Relaxed structures from a DFT study of interstitial O near the interface of amorphous HfO2 on amorphous InGaZn4O7

They can include metastable forms and reference structures, such as a clean host or a free molecule. Learned potentials proposed many of the starting structures, and made any amorphous part.

A periodic cell (Ga11Hf40In11O158Zn44), relaxed in r2SCAN:
264
Lattice="11 0 0 0 11 0 0 0 26.5684" pbc="T T T"
O 4.388 8.619 0.149
O 10.949 7.117 0.561
O 2.955 6.474 0.659
In 1.458 2.517 0.85
O 6.775 8.966 0.91
O 9.71 9.495 0.873
Zn 7.339 7.104 1.116
Zn 0.149 10.784 1.051
O 6.172 5.546 1.319
Zn 5.899 1.792 1.428
O 1.288 4.48 1.478
Zn 2.855 8.363 1.452
O 1.861 9.965 1.465
O 5.168 10.977 1.528
In 7.984 10.51 1.59
O 10.847 1.571 2.025
Zn 4.42 6.008 1.97
Zn 3.321 0.057 2.148
Zn 10.157 7.924 2.182
O 7.79 1.439 2.32
O 2.617 1.855 2.476
Zn 5.537 9.132 2.499
O 5.382 3.243 2.571
O 8.887 4.121 2.684
Zn 6.912 4.36 2.703
Ga 9.29 2.358 2.782
O 8.416 7.256 2.788
O 4.237 7.797 2.875
Zn 1.462 5.172 3.224
O 3.444 5.417 3.614
O 7.04 9.951 3.579
Zn 0.978 1.836 3.713
In 3.727 3.211 3.739
O 0.104 6.498 3.654
O 10.26 9.169 3.901
O 3.978 10.58 4.005
In 9.028 5.711 4.125
Zn 5.778 0.236 4.368
O 1.71 3.52 4.443
O 9.954 1.871 4.519
Zn 8.207 8.703 4.476
O 7.074 4.88 4.628
Ga 3.621 7.046 4.597
O 2.187 8.346 4.564
Zn 10.145 10.933 4.715
Ga 0.4 7.949 4.762
O 5.023 2.061 5.028
O 1.261 0.29 5.086
Ga 2.732 10.025 5.165
Zn 6.365 3.358 5.488
O 8.261 7.196 5.678
O 5.042 7.371 5.717
Zn 1.033 4.69 5.914
O 10.033 4.957 5.862
Zn 9.552 3.064 6.108
Zn 6.518 6.134 6.109
O 8.887 10.364 6.083
O 2.364 6.086 6.274
O 5.998 10.842 6.372
Ga 1.171 1.355 6.631
O 0.081 7.929 6.565
O 7.76 2.411 6.72
Zn 5.357 8.981 6.739
Zn 4.661 1.303 6.759
Ga 7.69 0.493 6.907
O 0.454 3 6.922
O 5.341 4.49 6.892
O 3.291 9.485 6.877
In 9.455 6.571 7.324
O 2.839 1.122 7.385
Zn 10.21 9.56 7.364
Zn 3.697 5.291 7.476
Zn 1.968 7.642 7.563
O 0.064 0.318 7.688
O 7.618 5.514 7.976
O 6.341 8.334 8.341
In 6.559 3.639 8.444
Ga 2.649 10.456 8.448
O 5.21 1.999 8.51
O 7.707 0.258 8.714
Zn 0.65 3.905 8.708
O 10.702 5.592 8.717
O 9.421 8.393 8.756
O 1.426 9.1 8.812
O 2.611 4.133 8.878
O 3.487 6.882 8.851
Zn 3.309 2.345 9.227
Ga 0.213 0.947 9.42
Zn 4.623 8.347 9.448
Zn 5.763 0.479 9.539
In 6.71 6.447 9.605
O 4.178 10.242 9.577
O 2.014 0.771 9.811
O 10.657 2.623 9.783
In 7.737 9.319 9.769
O 5.36 4.851 10.061
In 10.96 8.985 10.346
O 7.366 3.087 10.414
Ga 10.282 5.948 10.448
O 10.074 10.938 10.406
Zn 8.251 1.322 10.452
In 3.307 5.473 10.454
O 8.428 6.159 10.854
O 6.034 7.984 10.852
O 6.903 10.914 11.02
O 4.008 2.094 11.08
O 0.529 7.13 11.079
Zn 5.573 3.258 11.443
O 8.954 8.902 11.512
In 3.311 10.976 11.508
Zn 8.391 4.297 11.586
Zn 10.709 2.651 11.725
O 10.397 4.575 11.694
O 1.557 9.776 11.894
O 2.246 4.585 12.059
O 3.695 6.863 12.077
Zn 2.066 7.943 12.173
Zn 9.45 10.659 12.29
O 9.02 1.62 12.377
Zn 2.623 2.649 12.404
Zn 8.316 7.404 12.543
Ga 5.146 7.898 12.565
O 4.667 9.693 12.574
Zn 6.416 10.573 12.833
O 0.881 1.861 12.985
Zn 0.542 5.453 13.061
O 6.055 1.534 13.166
O 5.083 4.037 13.204
O 6.558 7.03 13.406
O 3.415 0.844 13.482
O 8.225 4.241 13.52
Zn 3.409 5.088 13.624
Zn 1.165 10.897 13.702
O 1.421 7.095 13.781
O 9.566 6.753 13.894
O 10.245 10.01 13.909
Ga 8.553 2.482 13.984
Zn 6.466 5.076 13.962
Zn 10.827 8.161 14.336
O 7.187 9.594 14.276
O 6.782 1.966 14.382
O 2.823 3.183 14.396
Hf 4.653 2.233 14.649
O 10.886 4.346 14.637
Zn 4.049 10.221 14.572
O 4.528 8.174 14.724
O 2.164 9.627 14.885
Hf 0.958 2.649 15.01
O 9.663 1.781 15.269
Hf 9.27 5.361 15.355
Hf 8.789 10.233 15.404
O 3.093 5.711 15.451
Hf 2.585 7.663 15.46
Hf 6.487 7.835 15.524
O 1.119 0.802 15.609
O 7.23 5.894 15.602
O 4.775 0.644 15.95
O 4.998 3.721 16.07
O 8.491 8.33 16.121
O 8.207 3.788 16.203
O 0.666 7.835 16.192
O 7.663 0.497 16.5
O 10.327 9.953 16.622
O 1.743 3.299 16.807
Hf 1.376 10.269 16.901
O 5.385 6.608 17.008
O 5.921 9.132 16.999
Hf 3.331 4.583 17.127
Hf 8.793 2.119 17.24
O 9.792 6.026 17.182
O 2.929 8.784 17.203
Hf 6.574 4.704 17.36
Hf 10.164 8.014 17.524
Hf 5.892 0.091 17.617
O 1.985 0.706 18.121
O 10.236 3.51 18.115
Hf 4.489 7.938 18.199
O 10.193 1.013 18.291
O 7.251 2.873 18.312
O 2.968 6.232 18.303
Hf 0.916 2.295 18.536
O 4.872 4.292 18.506
O 7.639 5.778 18.735
O 0.366 9.401 18.677
O 8.761 8.674 18.921
O 4.755 9.92 18.928
O 7.509 0.293 18.979
O 5.11 1.513 19.193
O 2.315 3.808 19.202
Hf 9.519 5.108 19.203
O 0.286 6.872 19.321
Hf 9.37 10.61 19.571
O 5.641 7.449 19.842
Hf 4.193 3.244 20.088
Hf 1.845 5.688 20.068
Hf 7.196 1.99 20.298
Hf 7.659 7.726 20.316
O 8.621 3.641 20.401
Hf 1.08 8.782 20.412
O 0.625 2.009 20.541
Hf 4.359 10.986 20.531
O 2.766 7.574 20.608
O 2.402 10.318 20.578
O 10.927 4.686 20.744
O 8.975 1.131 20.835
O 8.966 6.415 20.93
O 5.897 3.417 21.112
O 10.877 10.354 21.07
O 3.332 1.677 21.174
O 3.564 5.002 21.188
O 8.348 9.527 21.289
O 6.161 0.525 21.419
Hf 9.997 2.743 21.582
Hf 4.685 7.39 21.678
Hf 1.586 0.725 21.851
O 4.705 9.457 21.877
O 10.941 7.987 22.08
O 6.703 8.001 22.178
O 1.403 5.95 22.312
Hf 10.216 5.897 22.462
O 5.739 5.888 22.642
O 7.858 2.535 22.685
Hf 6.57 10.06 22.731
Hf 9.879 9.877 22.864
O 10.834 1.154 22.958
O 1.736 3.255 22.965
Hf 6.545 4.072 22.973
O 1.635 9.716 23.015
Hf 2.953 4.685 23.14
O 10.3 3.945 23.213
O 8.273 5.495 23.432
O 3.563 7.298 23.368
Hf 1.527 7.706 23.482
O 4.624 3.486 23.632
O 8.274 10.895 23.564
O 2.361 0.993 23.792
O 8.824 8.279 23.8
Hf 7.103 7.08 24.102
O 5.721 0.589 24.225
Hf 0.537 2.472 24.494
O 10.949 6.716 24.49
O 6.031 8.887 24.514
Hf 7.755 1.517 24.665
O 10.778 9.674 24.749
Hf 4.058 1.891 24.854
Zn 9.139 4.152 24.905
O 2.453 5.687 24.857
O 7.185 3.591 24.977
Hf 1.839 10.431 25.017
O 9.541 2.099 25.118
O 5.593 6.114 25.258
O 2.141 8.412 25.3
Hf 3.911 7.169 25.478
O 2.398 2.914 25.594
O 10.984 4.107 25.748
Hf 9.841 8.098 25.654
O 3.663 0.032 25.772
O 8.184 6.991 25.917
O 0.811 0.885 26.055
Hf 5.555 10.184 26.071
O 7.279 0.39 26.322
Zn 5.909 4.402 26.272
O 5.12 2.598 26.372
Hf 1.091 5.648 26.409

A periodic cell (Ga11Hf40In11O158Zn44), relaxed in r2SCAN:
264
Lattice="11 0 0 0 11 0 0 0 26.5684" pbc="T T T"
O 4.389 8.604 0.147
O 10.954 7.111 0.559
O 2.948 6.463 0.67
In 1.475 2.509 0.838
O 6.775 8.952 0.913
O 9.713 9.487 0.879
Zn 0.146 10.779 1.045
Zn 7.346 7.093 1.111
O 6.175 5.537 1.314
Zn 5.909 1.779 1.435
O 1.865 9.955 1.429
O 1.286 4.465 1.473
Zn 2.857 8.35 1.465
O 5.179 10.964 1.531
In 7.985 10.495 1.593
O 10.863 1.56 2.017
Zn 4.429 6.002 1.975
Zn 3.326 0.04 2.13
Zn 10.165 7.92 2.179
O 7.805 1.428 2.314
O 2.633 1.842 2.457
Zn 5.535 9.109 2.502
O 5.42 3.224 2.597
O 8.916 4.113 2.658
Zn 6.943 4.356 2.675
Ga 9.306 2.347 2.766
O 8.426 7.242 2.777
O 4.23 7.779 2.88
Zn 1.471 5.157 3.218
O 3.452 5.39 3.599
O 0.115 6.489 3.649
O 7.041 9.935 3.573
Zn 0.992 1.815 3.701
In 3.735 3.192 3.726
O 10.264 9.158 3.902
O 3.968 10.562 3.991
In 9.055 5.696 4.108
Zn 5.767 0.196 4.372
O 1.718 3.497 4.43
O 9.963 1.86 4.505
Zn 8.207 8.685 4.459
O 7.108 4.866 4.604
Ga 3.6 7.007 4.617
O 2.184 8.334 4.551
Zn 10.144 10.925 4.707
Ga 0.402 7.937 4.764
O 5.022 2.025 5.016
O 1.266 0.278 5.076
Ga 2.729 10.006 5.158
Zn 6.357 3.337 5.4
O 8.282 7.184 5.655
O 5.043 7.362 5.7
Zn 1.053 4.668 5.901
O 10.053 4.94 5.853
Zn 9.57 3.047 6.087
Zn 6.526 6.133 6.061
O 8.879 10.36 6.071
O 2.387 6.072 6.216
O 5.98 10.802 6.372
Ga 1.183 1.333 6.624
O 0.094 7.926 6.573
O 7.768 2.386 6.691
Zn 4.677 1.284 6.756
O 5.353 4.477 6.815
Zn 5.306 8.936 6.802
Ga 7.665 0.461 6.901
O 0.468 2.98 6.919
O 3.258 9.465 6.881
In 9.468 6.562 7.306
O 2.854 1.108 7.381
Zn 10.178 9.552 7.351
Zn 3.73 5.293 7.457
Zn 1.991 7.634 7.553
O 0.077 0.29 7.678
O 7.635 5.523 7.931
In 6.63 3.632 8.309
O 6.276 8.309 8.381
O 5.244 2.013 8.489
Ga 2.653 10.423 8.472
O 7.671 0.225 8.712
Zn 0.668 3.902 8.702
O 10.714 5.591 8.71
O 9.373 8.391 8.74
O 3.492 6.854 8.764
O 2.62 4.141 8.874
O 1.442 9.058 8.86
Zn 3.28 2.33 9.138
Ga 0.226 0.947 9.405
Zn 5.742 0.484 9.561
In 6.718 6.461 9.562
Zn 4.551 8.287 9.638
O 4.183 10.22 9.605
O 2.015 0.747 9.788
O 10.698 2.625 9.799
In 7.677 9.33 9.809
O 5.361 4.867 9.962
O 7.435 3.102 10.291
In 10.893 8.973 10.294
Zn 8.309 1.329 10.378
In 3.331 5.514 10.444
Ga 10.258 5.922 10.43
O 10.058 10.944 10.359
O 8.414 6.125 10.845
O 6.2 8.027 10.888
O 4.003 2.062 10.971
O 6.906 0.035 11.082
Zn 5.601 3.191 11.075
O 0.439 7.146 11.125
In 3.315 0.014 11.524
O 8.973 8.925 11.5
Zn 8.38 4.261 11.599
O 3.729 7.327 11.579
O 10.378 4.562 11.697
Zn 10.775 2.654 11.76
O 1.538 9.888 11.942
O 2.274 4.691 12.074
Zn 2.02 8.03 12.098
O 9.066 1.655 12.3
Zn 9.437 10.687 12.253
Zn 2.789 2.747 12.386
Zn 8.337 7.41 12.493
Ga 5.191 8.017 12.552
O 4.747 9.82 12.6
Zn 6.42 10.828 12.937
O 1.036 1.897 12.969
O 5.233 3.557 12.964
O 4.926 5.017 13.036
Zn 0.417 5.569 13.034
O 6.625 7.194 13.43
O 3.678 0.986 13.476
O 8.119 4.158 13.537
O 1.492 7.135 13.73
Zn 1.065 10.934 13.69
Zn 3.125 5.183 13.812
O 9.625 6.681 13.839
O 6.554 1.585 13.892
Ga 8.247 2.329 13.871
O 10.222 10.026 13.886
Zn 6.551 5.249 14.003
Zn 10.779 8.179 14.299
O 7.157 9.676 14.34
O 2.956 3.271 14.395
O 10.924 4.31 14.634
Zn 4.09 10.292 14.569
Hf 4.79 2.219 14.73
O 4.509 8.177 14.651
O 2.201 9.79 14.897
Hf 1.127 2.735 14.982
O 9.319 1.59 15.183
Hf 9.304 5.314 15.372
Hf 2.592 7.787 15.427
Hf 8.762 10.399 15.381
Hf 6.543 7.924 15.515
O 0.969 0.902 15.605
O 2.946 5.812 15.617
O 7.311 5.983 15.641
O 5.095 3.82 16.006
O 4.743 0.674 16.051
O 0.633 8.008 16.109
O 8.504 8.394 16.099
O 8.204 3.817 16.224
O 7.555 0.506 16.584
O 10.25 10.064 16.654
O 1.838 3.318 16.816
Hf 1.315 10.319 16.868
O 5.369 6.576 17.017
O 5.868 9.126 17.004
O 9.85 6.07 17.134
Hf 8.749 2.122 17.223
Hf 3.365 4.655 17.22
O 2.906 8.78 17.204
Hf 6.597 4.746 17.372
Hf 10.11 8.081 17.463
Hf 5.854 0.085 17.689
O 1.948 0.722 18.093
O 10.26 3.556 18.055
Hf 4.483 7.923 18.203
O 10.146 1.073 18.319
O 7.248 2.872 18.325
O 3.017 6.256 18.438
Hf 0.905 2.325 18.524
O 4.911 4.258 18.518
O 0.358 9.397 18.641
O 7.692 5.821 18.734
O 8.758 8.671 18.922
O 7.481 0.271 19.047
O 4.742 9.88 18.986
O 5.092 1.494 19.221
O 2.33 3.824 19.213
Hf 9.571 5.131 19.202
O 0.298 6.85 19.349
Hf 9.356 10.619 19.576
O 5.634 7.423 19.851
Hf 4.194 3.229 20.115
Hf 1.836 5.679 20.148
Hf 7.21 1.988 20.324
Hf 7.663 7.703 20.314
O 8.656 3.637 20.376
Hf 1.063 8.776 20.39
O 0.634 2.005 20.525
O 2.394 10.318 20.583
Hf 4.356 10.967 20.576
O 2.718 7.571 20.732
O 10.941 4.673 20.753
O 8.984 1.126 20.86
O 8.97 6.404 20.952
O 5.905 3.416 21.121
O 10.872 10.342 21.058
O 3.338 1.673 21.198
O 3.571 4.976 21.233
O 8.352 9.517 21.294
O 6.159 0.526 21.451
Hf 10.012 2.748 21.58
Hf 4.694 7.37 21.696
Hf 1.582 0.726 21.858
O 4.709 9.44 21.909
O 10.955 7.971 22.069
O 6.711 7.987 22.177
O 1.398 5.902 22.35
Hf 10.205 5.901 22.502
O 7.863 2.535 22.679
O 5.764 5.878 22.653
Hf 6.595 10.04 22.729
O 1.716 3.203 22.938
Hf 9.9 9.862 22.865
O 10.833 1.141 22.957
Hf 6.544 4.059 22.991
O 1.602 9.718 23.022
O 10.299 3.937 23.219
Hf 2.933 4.629 23.171
O 3.589 7.279 23.393
O 8.28 5.477 23.462
Hf 1.56 7.698 23.451
O 4.625 3.463 23.639
O 8.289 10.878 23.57
O 2.377 0.965 23.797
O 8.85 8.249 23.784
Hf 7.109 7.072 24.108
O 5.728 0.584 24.241
Hf 0.528 2.454 24.498
O 10.97 6.72 24.484
O 6.068 8.886 24.518
Hf 7.758 1.495 24.667
O 10.766 9.689 24.77
Hf 4.067 1.863 24.863
Zn 9.135 4.134 24.917
O 2.463 5.657 24.873
O 7.179 3.564 24.988
Hf 1.839 10.414 25.027
O 9.542 2.086 25.126
O 5.601 6.103 25.264
O 2.142 8.393 25.284
Hf 3.909 7.144 25.492
O 2.397 2.913 25.567
O 10.983 4.099 25.746
Hf 9.855 8.093 25.651
O 3.667 0.016 25.785
O 8.193 6.993 25.917
O 0.818 0.884 26.054
Hf 5.562 10.169 26.076
O 7.287 0.379 26.326
Zn 5.9 4.386 26.273
O 5.1 2.591 26.394
Hf 1.09 5.639 26.41

A periodic cell (Ga11Hf40In11O158Zn44), relaxed in r2SCAN:
264
Lattice="11 0 0 0 11 0 0 0 26.5684" pbc="T T T"
O 4.39 8.603 0.146
O 10.953 7.109 0.56
O 2.947 6.461 0.67
In 1.476 2.508 0.838
O 6.774 8.951 0.914
O 9.713 9.486 0.88
Zn 0.145 10.778 1.045
Zn 7.346 7.092 1.111
O 6.174 5.536 1.314
Zn 5.909 1.778 1.435
O 1.866 9.954 1.425
O 1.285 4.463 1.473
Zn 2.857 8.349 1.464
O 5.179 10.963 1.531
In 7.985 10.494 1.594
O 10.863 1.559 2.017
Zn 4.428 6.001 1.975
Zn 3.325 0.039 2.129
Zn 10.164 7.919 2.18
O 7.805 1.427 2.315
O 2.633 1.841 2.458
Zn 5.535 9.108 2.502
O 5.419 3.223 2.597
O 8.915 4.112 2.658
Zn 6.943 4.355 2.675
Ga 9.306 2.346 2.767
O 8.425 7.241 2.777
O 4.229 7.779 2.88
Zn 1.471 5.157 3.217
O 3.451 5.389 3.599
O 0.115 6.488 3.649
O 7.04 9.934 3.573
Zn 0.992 1.814 3.701
In 3.734 3.192 3.727
O 10.263 9.157 3.902
O 3.967 10.559 3.991
In 9.055 5.695 4.108
Zn 5.767 0.195 4.372
O 1.718 3.497 4.43
O 9.963 1.859 4.506
Zn 8.207 8.685 4.46
O 7.107 4.865 4.604
Ga 3.599 7.007 4.616
O 2.183 8.334 4.551
Zn 10.143 10.924 4.708
Ga 0.402 7.937 4.764
O 5.021 2.024 5.016
O 1.266 0.277 5.076
Ga 2.729 10.005 5.158
Zn 6.357 3.336 5.4
O 8.281 7.183 5.655
O 5.043 7.362 5.699
Zn 1.052 4.667 5.901
O 10.053 4.939 5.853
Zn 9.569 3.046 6.088
Zn 6.525 6.132 6.062
O 8.879 10.358 6.071
O 2.387 6.071 6.216
O 5.98 10.801 6.372
Ga 1.183 1.332 6.624
O 0.094 7.925 6.573
O 7.767 2.384 6.691
Zn 4.677 1.283 6.757
O 5.352 4.476 6.815
Zn 5.307 8.935 6.801
Ga 7.665 0.46 6.901
O 0.468 2.98 6.919
O 3.258 9.464 6.881
In 9.468 6.562 7.306
O 2.854 1.107 7.381
Zn 10.178 9.551 7.352
Zn 3.729 5.292 7.458
Zn 1.992 7.633 7.553
O 0.076 0.29 7.678
O 7.635 5.521 7.932
In 6.63 3.631 8.309
O 6.276 8.308 8.38
O 5.244 2.011 8.489
Ga 2.652 10.422 8.472
O 7.67 0.224 8.712
Zn 0.668 3.901 8.703
O 10.714 5.59 8.71
O 9.373 8.389 8.74
O 3.491 6.853 8.765
O 2.62 4.139 8.874
O 1.441 9.058 8.859
Zn 3.28 2.329 9.138
Ga 0.225 0.946 9.405
Zn 5.741 0.483 9.561
In 6.718 6.46 9.562
Zn 4.551 8.286 9.635
O 4.183 10.219 9.604
O 2.014 0.746 9.788
O 10.698 2.624 9.799
In 7.677 9.329 9.809
O 5.361 4.865 9.961
O 7.435 3.101 10.29
In 10.893 8.973 10.295
Zn 8.309 1.328 10.379
In 3.331 5.513 10.445
Ga 10.258 5.921 10.431
O 10.058 10.943 10.359
O 8.414 6.125 10.846
O 6.199 8.026 10.887
O 4.002 2.061 10.971
O 6.905 0.034 11.082
Zn 5.601 3.189 11.075
O 0.439 7.145 11.125
In 3.314 0.013 11.525
O 8.972 8.924 11.501
Zn 8.38 4.26 11.6
O 3.729 7.324 11.582
O 10.377 4.561 11.698
Zn 10.775 2.653 11.761
O 1.538 9.887 11.942
O 2.273 4.689 12.074
Zn 2.021 8.029 12.098
O 9.066 1.654 12.301
Zn 9.437 10.686 12.254
Zn 2.788 2.745 12.386
Zn 8.338 7.409 12.494
Ga 5.192 8.016 12.551
O 4.746 9.819 12.6
Zn 6.419 10.827 12.938
O 1.036 1.895 12.97
O 5.237 3.556 12.965
O 4.926 5.016 13.033
Zn 0.417 5.567 13.034
O 6.625 7.193 13.43
O 3.679 0.985 13.477
O 8.119 4.158 13.537
O 1.492 7.134 13.731
Zn 1.065 10.933 13.69
Zn 3.125 5.182 13.812
O 9.625 6.68 13.84
O 6.554 1.584 13.892
Ga 8.247 2.328 13.871
O 10.222 10.024 13.886
Zn 6.55 5.248 14.003
Zn 10.78 8.177 14.299
O 7.157 9.675 14.34
O 2.957 3.27 14.394
O 10.924 4.309 14.634
Zn 4.09 10.291 14.569
Hf 4.79 2.218 14.73
O 4.51 8.178 14.653
O 2.2 9.789 14.897
Hf 1.128 2.734 14.982
O 9.319 1.589 15.183
Hf 9.304 5.313 15.373
Hf 2.592 7.786 15.427
Hf 8.762 10.399 15.381
Hf 6.543 7.923 15.515
O 0.968 0.902 15.606
O 2.947 5.811 15.617
O 7.311 5.982 15.64
O 5.095 3.82 16.006
O 4.743 0.673 16.052
O 0.633 8.007 16.11
O 8.504 8.393 16.099
O 8.204 3.815 16.224
O 7.555 0.504 16.584
O 10.25 10.062 16.653
O 1.839 3.317 16.817
Hf 1.315 10.318 16.868
O 5.369 6.574 17.017
O 5.869 9.125 17.005
O 9.849 6.069 17.135
Hf 8.749 2.121 17.223
Hf 3.366 4.655 17.221
O 2.906 8.779 17.204
Hf 6.598 4.745 17.372
Hf 10.109 8.08 17.463
Hf 5.855 0.083 17.69
O 1.949 0.721 18.094
O 10.26 3.555 18.055
Hf 4.484 7.922 18.203
O 10.146 1.071 18.319
O 7.248 2.871 18.325
O 3.018 6.255 18.439
Hf 0.905 2.323 18.524
O 4.912 4.257 18.518
O 0.357 9.396 18.641
O 7.692 5.819 18.735
O 8.759 8.67 18.923
O 7.481 0.269 19.047
O 4.742 9.879 18.987
O 5.093 1.493 19.222
O 2.331 3.822 19.214
Hf 9.571 5.13 19.202
O 0.299 6.85 19.351
Hf 9.356 10.618 19.577
O 5.634 7.421 19.851
Hf 4.195 3.228 20.115
Hf 1.836 5.678 20.149
Hf 7.211 1.987 20.324
Hf 7.663 7.702 20.314
O 8.656 3.636 20.376
Hf 1.063 8.774 20.39
O 0.634 2.004 20.525
O 2.394 10.316 20.584
Hf 4.356 10.966 20.576
O 2.718 7.57 20.734
O 10.942 4.672 20.753
O 8.984 1.124 20.86
O 8.971 6.403 20.952
O 5.906 3.414 21.122
O 10.872 10.34 21.058
O 3.338 1.671 21.199
O 3.571 4.975 21.234
O 8.352 9.516 21.295
O 6.16 0.524 21.451
Hf 10.013 2.746 21.58
Hf 4.694 7.369 21.697
Hf 1.583 0.725 21.858
O 4.71 9.439 21.909
O 10.956 7.969 22.069
O 6.712 7.986 22.177
O 1.398 5.9 22.351
Hf 10.205 5.899 22.502
O 7.863 2.534 22.68
O 5.765 5.877 22.653
Hf 6.596 10.039 22.729
O 1.716 3.2 22.937
Hf 9.901 9.861 22.865
O 10.833 1.139 22.958
Hf 6.544 4.057 22.991
O 1.602 9.717 23.023
O 10.3 3.936 23.219
Hf 2.933 4.627 23.172
O 3.59 7.277 23.394
O 8.281 5.476 23.463
Hf 1.561 7.697 23.451
O 4.625 3.462 23.639
O 8.289 10.876 23.571
O 2.377 0.963 23.798
O 8.851 8.247 23.784
Hf 7.11 7.071 24.108
O 5.729 0.583 24.242
Hf 0.528 2.453 24.499
O 10.971 6.718 24.485
O 6.069 8.885 24.518
Hf 7.759 1.494 24.667
O 10.765 9.688 24.771
Hf 4.067 1.861 24.863
Zn 9.135 4.133 24.916
O 2.464 5.655 24.873
O 7.179 3.562 24.988
Hf 1.839 10.412 25.029
O 9.542 2.085 25.127
O 5.602 6.102 25.264
O 2.142 8.391 25.284
Hf 3.909 7.141 25.492
O 2.397 2.912 25.567
O 10.983 4.098 25.745
Hf 9.855 8.091 25.651
O 3.667 0.014 25.785
O 8.193 6.992 25.918
O 0.818 0.883 26.055
Hf 5.562 10.167 26.076
O 7.287 0.377 26.327
Zn 5.9 4.385 26.274
O 5.1 2.59 26.394
Hf 1.09 5.638 26.409
